Relaxed point defects in CaTiS3O12 (R3c)

Each is one defect in a periodic cell, named by the atoms that it adds and removes. Nearby atoms may have rearranged, and its site needn't be the most stable one. Unless it was free, the lattice is the bulk crystal's, which may come from another functional.

One O vacancy (Ca8O95S24Ti8), relaxed in r2SCAN:
135
Lattice="-8.645 -4.9912 7.67 0 9.9824 7.67 -17.29 9.9824 7.67" pbc="T T T"
O -1.768 -0.228 1.267
O -3.008 1.672 2.069
S -2.402 0.336 2.432
O -3.429 -0.527 2.973
O -4.945 -0.95 5.274
O -9.703 3.675 5.391
O -6.968 4.752 5.39
O -0.908 5.958 5.398
O -9.247 6.541 5.393
O -7.241 -0.746 5.976
O -8.615 1.607 5.983
O -11.572 6.662 6.006
O -5.688 6.69 6.031
O -2.986 6.832 6.197
S -5.795 -0.63 6.391
S -9.479 2.744 6.468
S -6.272 5.378 6.485
S -1.501 6.741 6.454
S -10.148 6.842 6.474
O -0.955 8.078 6.546
O -5.551 0.693 6.919
O -10.711 2.215 7.01
O -5.222 4.546 7.025
O -9.974 8.181 6.988
Ca -4.338 2.523 7.624
O -8.667 3.383 7.572
O -10.005 5.833 7.593
O -7.234 5.762 7.587
Ca -12.886 2.452 7.713
Ti -8.636 4.984 8.734
O -16.48 8.551 9.064
O -7.65 8.635 9.137
O -16.582 11.459 9.067
O -14.583 2.135 9.216
O -6.012 2.213 9.218
O -12.329 4.042 9.25
O -10.311 9.764 9.186
O -8.028 11.546 9.17
O -11.782 1.154 9.319
O -15.856 4.1 9.807
O -14.291 11.722 9.771
O -11.569 11.718 9.805
O -5.711 11.747 9.792
O -12.939 -0.894 9.853
O -10.005 4.198 9.866
O -7.276 4.162 9.865
O -8.606 6.549 9.874
O -17.143 6.429 9.977
S -16.414 7.719 10.238
S -15.739 11.834 10.168
S -15.299 2.791 10.283
S -6.688 2.851 10.32
S -11.432 4.352 10.336
S -7.78 7.752 10.266
S -11 10.402 10.279
S -7.139 11.864 10.257
S -12.021 0.189 10.365
O -15.046 7.422 10.612
O -16 13.183 10.63
O -16.368 1.973 10.811
O -6.505 7.306 10.78
O -12.059 9.584 10.823
O -7.362 13.188 10.792
O -10.798 -0.427 10.852
O -7.741 2.025 10.886
O -11.625 5.688 10.85
O -18.687 10.66 11.172
O -15.891 10.866 11.315
Ca -8.577 -0.049 11.372
O -14.343 3.17 11.394
O -11.568 3.338 11.45
Ca -12.937 7.521 11.414
Ca -4.285 7.458 11.407
O -17.143 8.362 11.391
O -8.585 8.399 11.371
O -10.031 10.788 11.374
O -7.254 10.838 11.361
O -12.771 0.827 11.513
Ca -8.637 14.958 11.503
Ti -17.293 10.074 12.449
Ti -8.62 10.006 12.52
Ti -12.946 2.495 12.595
O -14.031 6.164 12.911
O -22.56 6.09 12.957
O -19.898 7.327 12.953
O -11.302 7.328 12.994
O -13.68 9.022 12.958
O -15.633 14.677 12.982
O -17.448 11.705 13.433
O -18.631 9.262 13.626
O -14.283 16.558 13.628
O -21.612 4.005 13.705
O -13.038 4.104 13.666
O -9.968 9.216 13.665
O -15.949 9.363 13.696
S -22.415 5.222 14.098
S -13.877 5.298 14.05
S -19.193 7.928 14.054
S -10.595 7.912 14.103
S -14.496 9.423 14.07
S -14.912 15.263 14.087
O -19.499 12.588 14.372
O -14.175 10.753 14.541
O -23.681 4.799 14.649
O -15.142 4.842 14.581
O -9.569 7.043 14.633
O -18.137 7.085 14.569
O -13.888 14.388 14.611
S -18.156 12.129 14.789
O -13.072 5.969 15.138
Ca -8.644 4.961 15.165
O -21.578 5.885 15.171
O -22.938 8.322 15.159
O -20.154 8.283 15.171
O -11.558 8.316 15.197
O -14.355 8.434 15.213
O -17.359 13.445 15.151
O -15.856 15.685 15.187
Ca -17.325 5.018 15.274
O -18.655 15.991 15.425
Ti -21.556 7.503 16.308
Ti -12.994 7.543 16.325
Ti -17.249 14.909 16.369
O -20.509 11.171 16.79
O -20.965 14.006 16.896
O -21.55 9.094 17.424
O -18.631 14.118 17.5
S -20.696 10.247 17.885
S -20.053 14.31 17.969
O -19.441 9.749 18.402
O -20.222 15.65 18.48
O -21.502 10.873 18.996
O -23.001 13.218 19.075
O -20.205 13.306 19.092
Ti -21.579 12.436 20.211
